Relaxed structures from a DFT study of an interstitial N2 molecule in amorphous In-Ga-Zn oxide (In:Ga:Zn = 10:1:1)

They can include metastable forms and reference structures, such as a clean host or a free molecule. Learned potentials proposed many of the starting structures, and made any amorphous part.

A periodic cell (Ga6In60N2O105Zn6), relaxed in r2SCAN:
179
Lattice="13.2396 0 0 0 13.2396 0 0 0 13.2396" pbc="T T T"
O 12.779 6.139 0.002
O 9.72 10.269 0.049
In 11.837 10.667 0.007
O 4.965 7.878 0.424
In 6.216 9.725 0.42
O 9.361 1.716 0.455
O 0.906 3.367 0.485
In 8.431 3.63 0.452
Zn 9.131 12.11 0.452
In 0.833 7.939 0.567
O 7.049 11.758 0.623
O 6.075 1.076 0.742
In 2.139 11.429 0.654
O 11.394 12.567 0.717
O 8.031 5.849 0.866
O 3.414 2.78 0.992
In 6.04 6.088 1.05
O 1.547 0.329 1.147
O 2.516 6.71 1.101
In 11.122 5.561 1.25
O 6.451 3.782 1.364
In 9.435 8.5 1.353
O 3.924 12.323 1.368
O 2.284 9.446 1.468
O 0.232 11.053 1.56
O 11.994 1.726 1.732
In 3.235 4.801 1.656
O 7.471 8.728 1.72
In 12.935 13.047 2.131
O 9.629 3.994 2.21
In 7.033 0.006 2.302
O 5.103 10.03 2.304
In 3.054 1.283 2.396
In 0.137 3.258 2.376
In 3.797 8.168 2.35
O 9.084 12.694 2.411
In 9.894 1.813 2.523
O 10.675 9.719 2.528
O 0.031 7.831 2.555
O 4.78 5.914 2.733
O 10.241 6.908 2.655
O 12.211 4.819 3.003
Ga 6.431 3.044 3.074
O 1.796 4.677 3.141
Ga 4.345 11.589 3.08
O 7.793 1.792 3.209
In 1.016 9.742 3.202
In 8.783 5.513 3.396
Zn 6.571 9.043 3.402
O 4.803 2.299 3.45
O 1.368 2.046 3.588
In 9.494 11.012 3.56
In 11.561 8.233 3.779
O 5.879 12.451 3.926
O 3.368 13.185 3.869
In 0.965 6.44 3.979
O 2.296 8.064 4.033
O 2.862 10.708 3.979
O 7.655 7.122 4.051
O 0.177 12.773 4.132
O 7.023 4.39 4.249
O 4.983 8.188 4.21
O 10.854 1.613 4.342
O 7.85 10.08 4.456
In 5.736 6.235 4.673
O 12.845 9.771 4.703
In 1.995 3.548 5.009
In 4.867 0.983 5.072
O 12.351 6.695 5.088
In 12.832 1.265 5.176
In 11.645 4.706 5.188
O 10.465 11.816 5.173
In 2.015 12.285 5.235
O 9.586 4.798 5.261
In 3.488 9.177 5.436
O 10.348 8.741 5.455
O 13.122 3.303 5.554
In 9.819 0.485 5.714
O 1.847 5.466 5.762
In 8.37 8.154 5.784
In 6.964 11.313 5.947
In 7.988 3.622 6.037
O 7.916 13.083 6.035
O 4.771 4.994 6.1
O 3.284 2.429 6.161
In 11.463 10.416 6.247
O 6.285 2.183 6.264
O 5.138 10.347 6.271
O 6.562 7.196 6.452
O 3.772 13.114 6.461
O 0.929 0.301 6.64
N 1.295 8.03 6.738
O 2.425 10.711 6.682
Zn 11.443 7.461 6.839
O 11.573 0.693 6.926
O 9.109 2.115 6.979
N 0.71 7.189 7.129
In 3.284 5.986 7.177
O 3.858 7.943 7.155
O 7.706 9.711 7.175
In 4.871 3.296 7.391
O 11.518 5.471 7.448
O 12.414 9.13 7.538
O 9.533 7.442 7.623
In 5.732 8.81 7.669
In 7.354 0.888 7.815
In 2.517 1.058 7.817
In 4.184 11.575 7.795
O 7.73 4.65 7.949
Zn 1.161 10.024 7.912
Zn 6.437 6.081 7.994
O 6.285 12.303 8.108
Ga 12.867 13.219 8.108
O 10.436 10.81 8.368
In 9.615 5.533 8.517
In 10.57 1.992 8.564
In 13.109 4.854 8.62
O 0.087 11.472 8.711
O 12.611 2.866 8.771
O 4.911 5.036 8.84
O 1.9 5.553 8.821
In 8.954 9.185 8.778
O 3.416 2.625 8.86
O 6.172 2.215 9.002
O 7.014 7.817 9.059
O 3.548 12.966 9.233
O 0.95 0.706 9.308
O 4.904 10.113 9.258
O 8.82 0.676 9.397
O 2.064 9.291 9.445
In 12.033 9.733 9.547
O 11.615 0.419 9.553
O 9.828 3.652 9.568
O 12.9 7.799 9.951
In 10.115 12.199 9.982
In 6.585 3.945 10.135
In 6.351 11.426 10.069
In 4.573 1.259 10.218
In 3.136 4.269 10.19
In 1.674 7.41 10.24
O 8.301 10.776 10.213
Ga 13.167 1.969 10.362
O 10.286 8.823 10.436
O 10.024 6.083 10.529
O 12.472 5.147 10.632
In 0.647 12.234 10.692
O 4.166 7.627 10.894
In 6.146 7.564 10.879
O 1.458 3.036 11.019
Ga 10.814 4.245 11.034
In 3.419 9.789 10.981
O 6.252 0.04 11.084
O 4.767 3.281 11.14
O 11.997 11.229 11.11
O 6.991 5.678 11.161
In 8.104 1.056 11.414
O 11.732 2.644 11.504
O 2.279 5.714 11.507
In 11.641 7.313 11.525
Zn 8.991 9.633 11.667
O 2.146 11.336 11.819
O 0.165 0.69 11.894
O 7.406 2.924 11.88
O 9.62 12.998 11.915
O 5.168 10.688 11.978
In 8.699 6.374 12.146
O 7.544 8.388 12.149
O 3.777 0.918 12.162
In 0.551 4.645 12.185
O 2.176 8.298 12.154
Ga 3.502 6.907 12.621
O 10.099 4.583 12.738
O 12.577 8.866 12.735
In 1.886 1.706 12.755
In 11.307 1.118 12.86
In 5.221 12.696 12.948
In 5.224 2.813 13.126
O 4.476 5.237 13.156
O 10.269 7.286 13.15

A periodic cell (Ga6In60N2O105Zn6), relaxed in HSE06:
179
Lattice="13.2396 0 0 0 13.2396 0 0 0 13.2396" pbc="T T T"
O 9.739 10.27 0.045
In 8.422 3.618 0.443
In 6.21 9.727 0.434
Zn 9.111 12.099 0.435
O 9.377 1.725 0.494
O 0.887 3.357 0.458
O 4.973 7.881 0.487
In 0.832 7.935 0.581
In 2.123 11.432 0.639
O 7.025 11.757 0.597
O 6.035 1.056 0.743
O 11.424 12.582 0.69
O 8 5.832 0.822
O 3.403 2.807 1.012
O 1.555 0.347 1.147
In 6.03 6.074 1.067
O 2.528 6.724 1.124
In 11.107 5.549 1.234
In 9.445 8.5 1.347
O 3.903 12.288 1.336
O 6.45 3.757 1.353
O 2.269 9.459 1.468
O 0.238 11.074 1.563
O 11.999 1.727 1.742
In 3.251 4.822 1.688
O 7.503 8.793 1.732
In 12.945 13.063 2.119
O 9.587 4.002 2.204
In 7.037 0.01 2.278
In 0.144 3.262 2.35
In 3.792 8.213 2.346
O 5.105 10.043 2.314
In 3.036 1.316 2.406
O 9.056 12.644 2.395
In 9.896 1.851 2.539
O 10.242 6.891 2.639
O 0.049 7.833 2.565
O 10.642 9.694 2.561
O 4.815 5.852 2.76
O 12.166 4.767 2.961
Ga 6.442 3.049 3.077
O 1.778 4.703 3.136
Ga 4.339 11.611 3.057
O 7.792 1.785 3.186
In 1.015 9.757 3.197
In 8.801 5.507 3.419
Zn 6.575 9.057 3.408
O 4.813 2.311 3.463
O 1.376 2.083 3.571
In 9.466 10.998 3.561
In 11.564 8.208 3.765
O 3.366 13.204 3.848
O 5.864 12.488 3.875
In 1.007 6.475 3.986
O 2.309 8.102 4.032
O 2.862 10.73 3.979
O 7.67 7.101 4.07
O 0.197 12.805 4.119
O 4.982 8.174 4.186
O 10.84 1.541 4.335
O 7.043 4.375 4.268
O 7.847 10.075 4.495
In 5.75 6.236 4.68
O 12.827 9.765 4.67
In 4.899 0.973 5.044
In 1.968 3.558 5.007
In 11.668 4.712 5.144
O 12.381 6.676 5.058
In 12.816 1.257 5.179
O 9.624 4.753 5.237
O 10.418 11.763 5.205
In 2.033 12.312 5.226
In 3.518 9.205 5.42
O 13.108 3.291 5.529
O 10.353 8.678 5.454
In 9.822 0.449 5.733
O 1.867 5.479 5.741
In 8.366 8.148 5.802
In 8.015 3.614 6.042
In 7.013 11.294 6.012
O 7.908 13.085 6.036
O 3.255 2.477 6.182
O 4.806 5.038 6.164
In 11.466 10.366 6.212
O 6.277 2.184 6.282
O 5.166 10.357 6.274
O 6.551 7.226 6.446
O 3.788 13.149 6.437
O 0.939 0.304 6.637
N 1.276 8.065 6.708
O 2.457 10.741 6.676
Zn 11.422 7.447 6.845
O 11.583 0.677 6.915
O 9.117 2.094 6.976
N 0.719 7.233 7.135
O 3.852 7.953 7.125
In 3.266 6.007 7.164
O 7.715 9.695 7.203
In 4.864 3.299 7.392
O 11.534 5.487 7.46
O 12.378 9.123 7.541
O 9.512 7.441 7.648
In 5.715 8.811 7.677
In 7.346 0.9 7.811
In 2.517 1.076 7.804
In 4.219 11.614 7.768
O 7.776 4.673 7.889
Zn 6.441 6.06 7.961
Zn 1.246 10.083 7.97
O 6.308 12.304 8.111
Ga 12.874 13.216 8.108
O 10.421 10.811 8.404
In 9.627 5.535 8.529
In 10.577 1.988 8.56
In 13.101 4.84 8.63
O 0.094 11.469 8.724
O 12.619 2.857 8.766
O 1.896 5.546 8.805
In 8.957 9.185 8.794
O 3.426 2.621 8.867
O 4.939 5.002 8.878
O 6.176 2.211 9.027
O 6.974 7.815 9.051
O 4.894 10.143 9.243
O 3.562 12.995 9.19
O 0.948 0.702 9.303
O 8.814 0.667 9.378
O 11.602 0.406 9.53
O 9.871 3.659 9.548
O 2.108 9.242 9.454
In 12.014 9.738 9.532
O 12.899 7.832 9.999
In 10.108 12.203 9.988
In 6.346 11.414 10.068
In 4.558 1.256 10.224
In 6.523 3.934 10.176
In 3.127 4.259 10.181
O 8.282 10.765 10.226
In 1.652 7.404 10.269
Ga 13.172 1.971 10.364
O 10.282 8.82 10.442
O 10.044 6.075 10.542
O 12.491 5.13 10.633
In 0.629 12.242 10.7
In 6.164 7.54 10.874
O 1.456 3.042 11.017
Ga 10.827 4.241 11.036
O 4.199 7.658 10.961
In 3.425 9.778 10.992
O 6.227 0.022 11.074
O 7.023 5.669 11.118
O 12.001 11.221 11.105
O 4.738 3.267 11.179
In 8.071 1.045 11.352
O 11.715 2.619 11.492
O 2.29 5.715 11.489
In 11.632 7.337 11.548
Zn 8.979 9.619 11.677
O 2.12 11.317 11.809
O 0.175 0.695 11.883
O 7.412 2.9 11.873
O 9.588 13.02 11.905
O 5.156 10.675 11.982
In 8.702 6.357 12.139
O 3.758 0.91 12.158
In 0.569 4.66 12.184
O 2.167 8.28 12.168
O 7.541 8.364 12.153
Ga 3.509 6.916 12.645
In 1.877 1.705 12.75
O 10.099 4.568 12.74
O 12.558 8.865 12.791
In 11.285 1.138 12.878
In 5.205 12.683 12.941
In 5.201 2.787 13.153
O 4.466 5.26 13.174
O 12.773 6.137 13.235
O 10.254 7.276 13.151
In 11.84 10.684 13.229
